Relaxed structures: Fm-3m LaSe(100) on I4/mmm BaO2(001)

4 cells of LaSe(100) on 5 of BaO2(001), with [01-1] along [120]; the film is strained by −1.5% and −1.5% in the plane and +0.6% along its normal. The learned potential PET-MAD placed the film on the substrate, for up to three pairs of terminations. DFT then relaxed up to 6 Å on each side of the interface, with the rest of the substrate held and the rest of the film rigid, and the same atoms of each slab alone.

The interface (30 Ba, 16 La, 60 O and 16 Se atoms), relaxed in r2SCAN+rVV10:
122
Lattice="3.7904 7.5807 0 -7.5807 3.7904 0 0 0 44.8" pbc="T T F"
O -3.794 3.781 6.852
O -0.004 3.781 6.852
O -3.794 7.572 6.852
O -0.004 7.572 6.852
O 3.787 7.572 6.852
Ba -1.901 1.881 7.611
Ba -5.691 5.672 7.611
Ba -1.901 5.672 7.611
Ba 1.89 5.672 7.611
Ba -1.901 9.462 7.611
O -3.797 3.783 8.346
O -0.006 3.783 8.346
O -3.797 7.573 8.346
O -0.006 7.573 8.346
O 3.784 7.573 8.346
O -1.898 1.896 10.249
O -5.688 5.687 10.249
O -1.898 5.687 10.249
O 1.892 5.687 10.249
O -1.898 9.477 10.249
Ba -3.794 3.784 10.991
Ba -0.003 3.784 10.991
Ba -3.794 7.574 10.991
Ba -0.003 7.574 10.991
Ba 3.787 7.574 10.991
O -1.895 1.895 11.728
O -5.686 5.686 11.728
O -1.895 5.686 11.728
O 1.895 5.686 11.728
O -1.895 9.476 11.728
O 0 0 13.644
O -3.79 3.79 13.644
O 0 3.79 13.644
O -3.79 7.581 13.644
O 0 7.581 13.644
Ba -1.895 1.895 14.389
Ba -5.686 5.686 14.389
Ba -1.895 5.686 14.389
Ba 1.895 5.686 14.389
Ba -1.895 9.476 14.389
O 0 0 15.134
O -3.79 3.79 15.134
O 0 3.79 15.134
O -3.79 7.581 15.134
O 0 7.581 15.134
O -1.895 1.895 17.051
O -5.686 5.686 17.051
O -1.895 5.686 17.051
O 1.895 5.686 17.051
O -1.895 9.476 17.051
Ba 0 0 17.796
Ba -3.79 3.79 17.796
Ba 0 3.79 17.796
Ba -3.79 7.581 17.796
Ba 0 7.581 17.796
O -1.895 1.895 18.541
O -5.686 5.686 18.541
O -1.895 5.686 18.541
O 1.895 5.686 18.541
O -1.895 9.476 18.541
O 0 0 20.457
O -3.79 3.79 20.457
O 0 3.79 20.457
O -3.79 7.581 20.457
O 0 7.581 20.457
Ba 1.887 5.676 21.074
Ba -5.711 5.64 21.18
Ba -1.862 5.713 21.183
Ba -1.916 1.897 21.313
Ba -1.872 9.464 21.28
O 0.048 3.811 21.938
O -3.745 3.899 21.921
O -3.872 7.536 21.941
O 0.048 7.492 21.943
O 3.723 7.53 21.915
O -1.957 9.438 23.795
O -1.888 1.869 23.971
O -5.695 5.57 24.07
O -1.645 5.811 24.154
Ba 3.677 7.42 24.409
Ba -3.664 3.904 24.46
Ba -0.028 3.59 24.589
Ba -3.646 7.69 24.58
Ba -0.061 8.018 24.692
O 1.768 5.612 24.826
O -5.844 5.167 25.494
O -1.568 5.798 25.634
O 1.565 4.87 26.103
O -3.33 9.53 26.532
O -3.937 2.67 26.605
La -5.934 3.597 27.502
La -0.52 5.808 27.828
La -4.407 8.204 28.019
La -2.627 2.303 28.32
Se 0.341 2.993 28.308
Se -3.42 5.263 28.481
Se 2.165 7.143 28.478
Se -1.467 8.467 28.721
Se -6.271 4.064 31.268
Se -0.579 5.942 31.289
Se -4.411 7.905 31.279
Se -2.499 2.216 31.391
La 0.364 3.104 31.473
La -3.456 5.074 31.503
La 2.248 6.956 31.512
La -1.554 8.8 31.576
La -2.486 2.181 34.506
Se 0.358 3.128 34.458
La -6.276 4.077 34.506
Se -3.433 5.024 34.458
La -0.591 5.972 34.506
Se 2.253 6.919 34.458
La -4.381 7.867 34.506
Se -1.537 8.814 34.458
La 0.356 3.133 37.37
La -3.435 5.028 37.37
La 2.251 6.923 37.37
La -1.54 8.818 37.37
Se -2.486 2.185 37.684
Se -6.276 4.08 37.684
Se -0.591 5.976 37.684
Se -4.381 7.871 37.684

The strained slab of Fm-3m LaSe(100) alone (16 La and 16 Se atoms), relaxed in r2SCAN+rVV10:
32
Lattice="3.7904 7.5807 0 -7.5807 3.7904 0 0 0 23.04" pbc="T T F"
Se 0.392 3.072 6.79
Se -3.399 4.967 6.79
Se 2.287 6.862 6.79
Se -1.504 8.758 6.79
La -2.451 2.125 7.144
La -6.242 4.02 7.144
La -0.556 5.915 7.144
La -4.347 7.81 7.144
Se -2.45 2.121 10.049
La 0.393 3.069 9.982
Se -6.241 4.017 10.049
La -3.398 4.964 9.982
Se -0.555 5.912 10.049
La 2.288 6.859 9.982
Se -4.345 7.807 10.049
La -1.503 8.755 9.982
Se 0.393 3.066 13.009
Se -3.397 4.961 13.009
Se 2.289 6.856 13.009
Se -1.502 8.751 13.009
La -2.45 2.119 13.057
La -6.24 4.014 13.057
La -0.555 5.909 13.057
La -4.345 7.804 13.057
La 0.391 3.07 15.921
La -3.399 4.965 15.921
La 2.286 6.861 15.921
La -1.504 8.756 15.921
Se -2.45 2.123 16.235
Se -6.241 4.018 16.235
Se -0.555 5.913 16.235
Se -4.345 7.808 16.235
